Relaxed structures from a DFT study of these cases:
- the reaction Mg* + 2 F* → Mg vacancy + MgF2(g) at a top Mg atom (originally bonded to 5 F) on MgF2(110)
- the reaction Mg* + 2 F* + 2 PMe3(g) → Mg vacancy + MgF2(PMe3)2(g) at a top Mg atom (originally bonded to 5 F) on MgF2(110)
- the vacancy left by removing a top Mg atom (originally bonded to 5 F) and 2 F on MgF2(110)
- the etch reaction MgF2(s) + 2 PMe3(g) → MgF2(PMe3)2(g) of bulk MgF2 (P42/mnm)
- a top Mg atom (originally bonded to 5 F) carrying 1 PMe3 on MgF2(110)

They can include metastable forms and reference structures, such as a clean host or a free molecule. Learned potentials proposed many of the starting structures, and made any amorphous part.

A molecule (C6F2H18MgP2), relaxed in r2SCAN+rVV10:
29
C6F2H18MgP2
Mg -0.938 1.027 -0.807
F -2.32 0.138 -1.547
F -0.27 2.696 -0.688
P 1.534 0.428 -1.448
C 2.56 1.104 -0.099
C 2.397 -1.123 -1.884
C 1.958 1.536 -2.833
H 3.608 1.192 -0.396
H 2.493 0.462 0.78
H 2.161 2.086 0.156
H 3.452 -0.944 -2.102
H 1.924 -1.572 -2.758
H 2.322 -1.833 -1.059
H 1.487 1.181 -3.751
H 1.56 2.523 -2.598
H 3.038 1.594 -2.982
P -1.659 -0.291 1.342
C -3.437 0.056 1.552
C -1.047 -0.35 3.065
C -1.674 -2.048 0.851
H -3.577 1.06 1.953
H -3.909 -0.667 2.222
H -3.899 0.007 0.566
H -1.092 0.647 3.504
H -1.641 -1.035 3.674
H -0.007 -0.678 3.077
H -2.122 -2.107 -0.141
H -0.654 -2.431 0.797
H -2.246 -2.657 1.556

A molecule (C6F2H18MgP2), relaxed in r2SCAN+rVV10:
29
C6F2H18MgP2
Mg -1.084 0.968 -0.671
F -1.241 -0.681 -1.431
F -1.826 2.585 -0.793
P -1.524 -0.288 1.583
C -3.177 -1.009 1.311
C -0.481 -1.781 1.693
C -1.609 0.289 3.314
H -3.183 -1.47 0.323
H -3.931 -0.221 1.329
H -3.419 -1.756 2.071
H -0.87 -2.488 2.429
H -0.465 -2.247 0.708
H 0.539 -1.509 1.967
H -0.629 0.641 3.637
H -1.938 -0.509 3.984
H -2.307 1.124 3.383
P 1.405 0.852 -1.483
C 1.207 0.698 -3.29
C 2.153 -0.755 -1.053
C 2.802 2.017 -1.322
H 0.451 -0.064 -3.48
H 2.146 0.421 -3.774
H 0.854 1.644 -3.703
H 3.033 -0.964 -1.665
H 1.4 -1.527 -1.217
H 2.442 -0.767 -0.001
H 3.095 2.102 -0.276
H 3.664 1.69 -1.908
H 2.49 3.004 -1.666
